Relaxed structures from a DFT study of interstitial Zn at the Lomer edge dislocation in Si (Fd-3m)

They can include metastable forms and reference structures, such as a clean host or a free molecule. Learned potentials proposed many of the starting structures, and made any amorphous part.

The defect in the dipole's cell (Si560Zn), relaxed in r2SCAN:
561
Lattice="19.118 -19.3038 -1.9265 19.1181 19.3038 1.9234 0 0 15.3992" pbc="T T T"
Si 19.224 -17.235 0.004
Si 21.234 -15.858 0.001
Si 17.457 -15.774 0.029
Si 15.89 -11.679 -0.001
Si 19.634 -11.726 0.001
Si 23.466 -11.734 -0.002
Si 12.123 -11.554 -0.001
Si 25.443 -10.374 -0.002
Si 10.19 -10.29 -0.001
Si 14.046 -10.291 -0.001
Si 17.78 -10.317 -0.001
Si 21.555 -10.337 -0.001
Si 8.269 -6.47 0
Si 12.111 -6.47 -0.001
Si 15.822 -6.308 -0.001
Si 19.525 -6.193 -0.002
Si 23.391 -6.164 -0.002
Si 27.335 -6.053 -0.003
Si 31.257 -6.045 -0.002
Si 10.19 -5.237 -0.001
Si 6.486 -5.021 -0.001
Si 13.894 -5.022 -0.001
Si 17.573 -4.814 -0.002
Si 21.389 -4.805 -0.002
Si 25.282 -4.739 -0.003
Si 33.317 -4.738 -0.002
Si 29.29 -4.596 -0.003
Si 9.008 -1.245 -0.001
Si 11.388 -1.246 -0.001
Si 30.306 -1.163 -0.001
Si 5.433 -0.765 0
Si 14.974 -0.763 -0.002
Si 1.596 -0.706 0
Si 18.845 -0.707 -0.002
Si 22.718 -0.663 -0.002
Si 36.017 -0.641 -0.003
Si 26.681 -0.543 -0.003
Zn 32.485 -0.299 -0.001
Si 18.852 -18.585 1.923
Si 21.401 -14.49 1.927
Si 19.553 -13.079 1.936
Si 23.399 -13.134 1.925
Si 15.821 -12.995 1.922
Si 10.19 -9.01 1.924
Si 14.045 -9.007 1.924
Si 17.778 -8.982 1.924
Si 21.549 -8.949 1.924
Si 25.439 -8.942 1.923
Si 29.305 -8.931 1.924
Si 8.258 -7.745 1.924
Si 12.121 -7.745 1.924
Si 15.889 -7.62 1.924
Si 19.622 -7.56 1.923
Si 23.466 -7.566 1.923
Si 27.362 -7.496 1.926
Si 10.192 -3.991 1.924
Si 6.582 -3.72 1.925
Si 13.803 -3.721 1.924
Si 17.384 -3.457 1.923
Si 21.209 -3.434 1.923
Si 25.155 -3.341 1.923
Si 33.436 -3.311 1.9
Si 8.504 -2.476 1.924
Si 11.881 -2.478 1.925
Si 4.987 -2.095 1.924
Si 15.398 -2.096 1.923
Si 19.193 -2.051 1.923
Si 23.05 -2.019 1.922
Si 35.568 -1.99 1.907
Si 27.055 -1.902 1.931
Si 7.946 1.897 1.925
Si 12.448 1.896 1.924
Si 3.953 2.027 1.927
Si 16.448 2.023 1.923
Si 20.304 2.057 1.923
Si 24.099 2.102 1.921
Si 31.007 2.431 1.923
Si 10.196 3.111 1.925
Si 6.053 3.346 1.925
Si 14.342 3.344 1.924
Si 18.287 3.44 1.924
Si 22.112 3.465 1.923
Si 32.921 3.708 1.915
Si 25.669 3.753 1.937
Si 29.331 3.978 1.919
Si 8.255 7.482 1.924
Si 12.128 7.483 1.924
Si 16.033 7.573 1.924
Si 19.872 7.569 1.924
Si 23.604 7.633 1.924
Si 27.378 7.746 1.922
Si 10.19 8.925 1.924
Si 14.053 8.936 1.924
Si 17.948 8.963 1.924
Si 21.715 8.993 1.923
Si 25.454 9.011 1.923
Si 23.676 12.997 1.923
Si 16.1 13.148 1.924
Si 19.967 13.118 1.924
Si 18.103 14.508 1.924
Si 21.923 14.492 1.923
Si 17.611 -14.445 1.95
Si 29.252 -3.196 1.984
Si 31.433 -1.986 1.986
Si 34.619 2.193 1.976
Si 27.59 2.522 1.955
Si 19.197 -17.245 3.85
Si 21.214 -15.865 3.848
Si 17.391 -15.834 3.849
Si 15.886 -11.68 3.847
Si 23.466 -11.733 3.849
Si 25.444 -10.374 3.85
Si 10.19 -10.289 3.85
Si 14.046 -10.289 3.85
Si 17.777 -10.318 3.848
Si 8.269 -6.471 3.849
Si 12.11 -6.47 3.849
Si 15.821 -6.308 3.849
Si 19.523 -6.193 3.848
Si 23.388 -6.164 3.848
Si 10.189 -5.237 3.849
Si 6.486 -5.021 3.849
Si 13.893 -5.022 3.849
Si 17.572 -4.813 3.848
Si 21.387 -4.805 3.848
Si 25.279 -4.742 3.849
Si 33.317 -4.72 3.836
Si 9.002 -1.244 3.849
Si 11.383 -1.244 3.849
Si 14.973 -0.763 3.848
Si 1.541 -0.704 3.85
Si 18.844 -0.708 3.848
Si 22.715 -0.665 3.847
Si 35.903 -0.657 3.845
Si 26.65 -0.546 3.849
Si 31.941 -0.543 3.831
Si 7.546 0.546 3.849
Si 12.839 0.546 3.849
Si 3.606 0.672 3.85
Si 16.781 0.67 3.848
Si 20.652 0.713 3.848
Si 24.52 0.771 3.849
Si 34.103 0.783 3.834
Si 28.101 1.248 3.85
Si 10.194 4.572 3.85
Si 14.216 4.741 3.849
Si 18.107 4.811 3.849
Si 21.921 4.822 3.849
Si 33.006 5.019 3.84
Si 29.318 5.234 3.843
Si 12.154 6.036 3.849
Si 16.106 6.17 3.849
Si 19.969 6.201 3.849
Si 27.393 6.468 3.844
Si 31.232 6.478 3.849
Si 21.715 10.329 3.848
Si 25.453 10.296 3.847
Si 14.051 10.371 3.849
Si 17.947 10.356 3.848
Si 16.027 11.743 3.848
Si 19.87 11.75 3.848
Si 23.609 11.684 3.848
Si 22.116 15.847 3.849
Si 18.282 15.882 3.846
Si 20.311 17.259 3.846
Si 19.636 -11.722 3.858
Si 12.123 -11.552 3.851
Si 21.556 -10.334 3.853
Si 27.314 -6.078 3.871
Si 31.261 -6.044 3.852
Si 29.262 -4.645 3.885
Si 5.411 -0.764 3.85
Si 30.481 1.24 3.86
Si 6.173 4.743 3.851
Si 25.589 5.045 3.86
Si 8.233 6.036 3.85
Si 23.663 6.328 3.854
Si 12.122 11.816 3.851
Si 18.844 -18.59 5.773
Si 17.577 -14.479 5.773
Si 21.391 -14.496 5.772
Si 19.532 -13.101 5.773
Si 23.391 -13.139 5.771
Si 15.82 -12.991 5.774
Si 10.189 -9.009 5.774
Si 14.045 -9.005 5.774
Si 17.775 -8.982 5.774
Si 25.434 -8.95 5.781
Si 21.552 -8.943 5.773
Si 29.307 -8.931 5.774
Si 8.258 -7.745 5.775
Si 12.121 -7.744 5.774
Si 15.889 -7.619 5.774
Si 19.62 -7.56 5.773
Si 23.468 -7.564 5.774
Si 27.354 -7.51 5.787
Si 10.19 -3.991 5.774
Si 6.58 -3.72 5.774
Si 13.801 -3.72 5.774
Si 17.384 -3.457 5.773
Si 21.209 -3.434 5.773
Si 25.155 -3.342 5.773
Si 33.455 -3.337 5.77
Si 29.297 -3.127 5.769
Si 8.502 -2.476 5.774
Si 11.879 -2.477 5.774
Si 4.983 -2.097 5.774
Si 15.397 -2.096 5.773
Si 19.193 -2.051 5.773
Si 23.05 -2.018 5.772
Si 35.562 -2.013 5.769
Si 27.05 -1.896 5.773
Si 31.558 -1.897 5.765
Si 7.938 1.895 5.774
Si 12.447 1.895 5.774
Si 3.937 2.024 5.775
Si 16.447 2.023 5.773
Si 20.303 2.057 5.773
Si 24.097 2.103 5.774
Si 34.518 2.105 5.77
Si 27.614 2.485 5.774
Si 30.996 2.478 5.776
Si 10.193 3.11 5.774
Si 6.044 3.343 5.774
Si 14.341 3.343 5.774
Si 18.287 3.44 5.773
Si 22.11 3.466 5.774
Si 25.691 3.729 5.774
Si 32.918 3.724 5.77
Si 29.308 3.994 5.772
Si 8.255 7.482 5.775
Si 12.128 7.483 5.774
Si 16.033 7.573 5.774
Si 19.871 7.57 5.773
Si 23.601 7.637 5.778
Si 27.379 7.746 5.77
Si 10.19 8.924 5.776
Si 14.053 8.936 5.774
Si 17.947 8.964 5.773
Si 21.712 8.996 5.775
Si 25.454 9.01 5.771
Si 23.676 12.996 5.773
Si 19.966 13.119 5.771
Si 16.095 13.152 5.767
Si 18.102 14.509 5.77
Si 21.924 14.49 5.773
Si 19.197 -17.245 7.697
Si 21.215 -15.864 7.697
Si 17.391 -15.834 7.697
Si 15.885 -11.68 7.7
Si 19.634 -11.723 7.688
Si 23.46 -11.742 7.695
Si 12.122 -11.553 7.697
Si 25.435 -10.388 7.696
Si 10.19 -10.289 7.699
Si 14.045 -10.289 7.698
Si 17.777 -10.319 7.698
Si 21.555 -10.336 7.692
Si 8.269 -6.47 7.7
Si 12.11 -6.47 7.699
Si 15.821 -6.307 7.699
Si 19.524 -6.192 7.697
Si 23.392 -6.164 7.698
Si 27.339 -6.044 7.697
Si 31.267 -6.036 7.697
Si 10.189 -5.237 7.699
Si 6.486 -5.021 7.699
Si 13.893 -5.021 7.699
Si 17.573 -4.813 7.698
Si 21.389 -4.805 7.697
Si 25.282 -4.739 7.697
Si 33.327 -4.735 7.698
Si 29.302 -4.576 7.697
Si 9 -1.244 7.699
Si 11.382 -1.244 7.699
Si 5.408 -0.764 7.699
Si 14.973 -0.763 7.698
Si 1.536 -0.706 7.7
Si 18.844 -0.707 7.698
Si 22.716 -0.665 7.698
Si 35.896 -0.662 7.697
Si 26.658 -0.545 7.698
Si 31.95 -0.546 7.697
Si 7.543 0.545 7.699
Si 12.839 0.546 7.699
Si 3.601 0.67 7.699
Si 16.78 0.67 7.698
Si 20.653 0.714 7.698
Si 24.523 0.769 7.698
Si 34.089 0.772 7.697
Si 28.111 1.248 7.697
Si 30.494 1.244 7.698
Si 10.192 4.571 7.699
Si 6.168 4.74 7.699
Si 14.216 4.741 7.699
Si 18.108 4.81 7.698
Si 21.92 4.823 7.698
Si 25.6 5.03 7.698
Si 33.011 5.024 7.697
Si 29.308 5.24 7.698
Si 8.23 6.033 7.699
Si 12.154 6.035 7.699
Si 16.107 6.169 7.698
Si 19.968 6.203 7.699
Si 23.672 6.318 7.698
Si 27.387 6.474 7.698
Si 31.228 6.475 7.697
Si 21.712 10.333 7.697
Si 25.454 10.294 7.698
Si 14.054 10.369 7.701
Si 17.946 10.358 7.697
Si 16.026 11.746 7.695
Si 23.61 11.682 7.698
Si 12.129 11.816 7.702
Si 19.868 11.754 7.697
Si 22.113 15.847 7.698
Si 18.285 15.876 7.697
Si 20.305 17.255 7.697
Si 18.852 -18.585 9.624
Si 21.399 -14.492 9.62
Si 17.61 -14.445 9.597
Si 19.553 -13.079 9.61
Si 23.397 -13.137 9.622
Si 15.82 -12.995 9.626
Si 10.19 -9.01 9.624
Si 14.045 -9.007 9.624
Si 17.777 -8.982 9.623
Si 21.548 -8.95 9.62
Si 25.433 -8.952 9.613
Si 29.306 -8.932 9.62
Si 8.258 -7.745 9.624
Si 12.121 -7.745 9.624
Si 15.889 -7.621 9.623
Si 19.621 -7.56 9.622
Si 23.465 -7.568 9.62
Si 27.353 -7.511 9.607
Si 10.19 -3.991 9.624
Si 6.58 -3.72 9.624
Si 13.801 -3.72 9.623
Si 17.384 -3.457 9.623
Si 21.209 -3.434 9.622
Si 25.155 -3.342 9.622
Si 33.455 -3.337 9.625
Si 29.296 -3.127 9.626
Si 8.502 -2.476 9.624
Si 11.879 -2.477 9.624
Si 4.983 -2.097 9.625
Si 15.397 -2.096 9.623
Si 19.193 -2.051 9.623
Si 23.05 -2.019 9.623
Si 35.561 -2.013 9.625
Si 27.05 -1.896 9.622
Si 31.558 -1.897 9.63
Si 7.938 1.896 9.623
Si 12.447 1.895 9.624
Si 3.937 2.023 9.623
Si 16.447 2.023 9.623
Si 20.303 2.057 9.623
Si 24.096 2.103 9.622
Si 34.518 2.105 9.624
Si 27.614 2.485 9.62
Si 30.996 2.478 9.62
Si 10.193 3.11 9.623
Si 6.043 3.343 9.623
Si 14.341 3.343 9.624
Si 18.287 3.44 9.623
Si 22.11 3.466 9.623
Si 25.691 3.729 9.621
Si 32.918 3.724 9.624
Si 29.309 3.994 9.623
Si 8.255 7.479 9.623
Si 12.129 7.481 9.623
Si 16.035 7.571 9.624
Si 19.87 7.572 9.623
Si 23.6 7.637 9.618
Si 27.379 7.746 9.626
Si 10.192 8.922 9.623
Si 14.056 8.932 9.623
Si 17.946 8.967 9.624
Si 21.712 8.997 9.62
Si 25.454 9.01 9.624
Si 23.676 12.996 9.622
Si 16.103 13.144 9.624
Si 19.967 13.118 9.624
Si 18.104 14.506 9.624
Si 21.924 14.491 9.623
Si 19.223 -17.236 11.542
Si 21.233 -15.859 11.545
Si 17.457 -15.774 11.518
Si 15.89 -11.679 11.548
Si 19.634 -11.726 11.545
Si 23.466 -11.734 11.546
Si 12.123 -11.554 11.549
Si 25.444 -10.374 11.545
Si 10.19 -10.29 11.549
Si 14.046 -10.291 11.549
Si 17.78 -10.317 11.548
Si 21.554 -10.337 11.546
Si 8.269 -6.471 11.549
Si 12.11 -6.47 11.549
Si 15.821 -6.308 11.548
Si 19.523 -6.193 11.547
Si 23.387 -6.166 11.546
Si 27.313 -6.079 11.523
Si 31.261 -6.045 11.542
Si 10.189 -5.237 11.549
Si 6.486 -5.021 11.549
Si 13.894 -5.022 11.548
Si 17.572 -4.814 11.548
Si 21.387 -4.806 11.547
Si 25.278 -4.744 11.544
Si 29.261 -4.647 11.509
Si 9.002 -1.244 11.548
Si 11.383 -1.244 11.549
Si 5.411 -0.764 11.549
Si 14.973 -0.763 11.548
Si 1.541 -0.704 11.549
Si 18.844 -0.708 11.548
Si 22.715 -0.665 11.548
Si 35.903 -0.657 11.549
Si 26.65 -0.546 11.546
Si 7.546 0.546 11.549
Si 12.839 0.546 11.548
Si 3.606 0.672 11.549
Si 16.781 0.67 11.548
Si 20.652 0.713 11.548
Si 24.52 0.771 11.547
Si 28.101 1.248 11.545
Si 30.481 1.24 11.537
Si 10.194 4.571 11.548
Si 6.172 4.741 11.547
Si 14.217 4.741 11.549
Si 18.108 4.81 11.548
Si 21.921 4.823 11.548
Si 25.589 5.045 11.535
Si 8.233 6.034 11.548
Si 12.155 6.035 11.549
Si 16.107 6.17 11.549
Si 19.969 6.202 11.548
Si 23.663 6.328 11.541
Si 31.232 6.478 11.546
Si 21.715 10.329 11.548
Si 25.453 10.295 11.548
Si 14.054 10.368 11.546
Si 23.609 11.683 11.548
Si 12.128 11.815 11.545
Si 19.87 11.751 11.549
Si 22.113 15.847 11.548
Si 18.284 15.876 11.55
Si 20.305 17.255 11.549
Si 33.316 -4.721 11.559
Si 31.94 -0.544 11.564
Si 34.103 0.783 11.56
Si 33.006 5.019 11.555
Si 29.318 5.234 11.553
Si 27.393 6.468 11.551
Si 17.946 10.358 11.551
Si 16.026 11.746 11.552
Si 29.251 -3.198 13.41
Si 31.431 -1.987 13.41
Si 34.619 2.192 13.419
Si 27.59 2.523 13.44
Si 18.927 -18.582 13.473
Si 17.602 -14.456 13.473
Si 21.401 -14.49 13.472
Si 19.547 -13.086 13.473
Si 23.399 -13.134 13.472
Si 15.824 -12.992 13.473
Si 10.19 -9.009 13.474
Si 14.046 -9.007 13.473
Si 17.778 -8.982 13.473
Si 21.55 -8.949 13.472
Si 25.439 -8.942 13.472
Si 29.305 -8.932 13.471
Si 8.258 -7.745 13.474
Si 12.122 -7.745 13.473
Si 15.89 -7.62 13.473
Si 19.622 -7.56 13.472
Si 23.466 -7.566 13.472
Si 27.362 -7.497 13.468
Si 10.192 -3.991 13.473
Si 6.582 -3.72 13.473
Si 13.803 -3.721 13.473
Si 17.384 -3.458 13.473
Si 21.209 -3.434 13.472
Si 25.155 -3.342 13.47
Si 33.435 -3.311 13.495
Si 8.504 -2.476 13.473
Si 11.881 -2.478 13.473
Si 4.987 -2.095 13.475
Si 15.398 -2.096 13.473
Si 19.193 -2.051 13.473
Si 23.049 -2.019 13.473
Si 35.567 -1.991 13.486
Si 27.054 -1.903 13.463
Si 7.946 1.896 13.473
Si 12.448 1.895 13.473
Si 3.953 2.026 13.472
Si 16.448 2.023 13.473
Si 20.304 2.057 13.473
Si 24.099 2.102 13.475
Si 31.006 2.431 13.473
Si 10.196 3.111 13.473
Si 6.053 3.345 13.472
Si 14.342 3.343 13.474
Si 18.287 3.44 13.473
Si 22.112 3.465 13.473
Si 32.921 3.708 13.48
Si 25.669 3.753 13.458
Si 29.331 3.978 13.476
Si 8.255 7.481 13.472
Si 12.128 7.483 13.473
Si 16.033 7.573 13.474
Si 19.872 7.57 13.473
Si 23.603 7.633 13.472
Si 27.378 7.746 13.474
Si 10.19 8.924 13.472
Si 14.053 8.936 13.473
Si 17.948 8.964 13.474
Si 21.715 8.994 13.473
Si 25.454 9.011 13.473
Si 23.676 12.996 13.472
Si 19.966 13.118 13.475
Si 16.095 13.152 13.48
Si 18.102 14.509 13.477
Si 21.923 14.491 13.473
Si 7.558 0.547 15.399
Si 12.841 0.546 15.398
Si 3.637 0.674 15.399
Si 16.782 0.67 15.398
Si 20.654 0.714 15.397
Si 24.531 0.765 15.397
Si 34.41 0.982 15.397
Si 30.388 1.23 15.398
Si 28.017 1.342 15.397
Si 10.194 4.572 15.398
Si 6.173 4.742 15.398
Si 14.216 4.741 15.399
Si 18.108 4.811 15.398
Si 21.922 4.822 15.398
Si 25.597 5.036 15.397
Si 33.012 5.021 15.397
Si 29.315 5.231 15.397
Si 8.233 6.035 15.398
Si 12.155 6.036 15.398
Si 16.107 6.17 15.399
Si 19.97 6.201 15.398
Si 23.67 6.322 15.397
Si 27.392 6.468 15.398
Si 31.231 6.473 15.397
Si 21.715 10.329 15.398
Si 25.452 10.296 15.398
Si 14.051 10.371 15.398
Si 17.947 10.355 15.399
Si 16.027 11.742 15.4
Si 19.87 11.75 15.399
Si 23.608 11.684 15.398
Si 12.122 11.816 15.396
Si 22.116 15.847 15.397
Si 18.282 15.882 15.401
Si 20.311 17.26 15.4
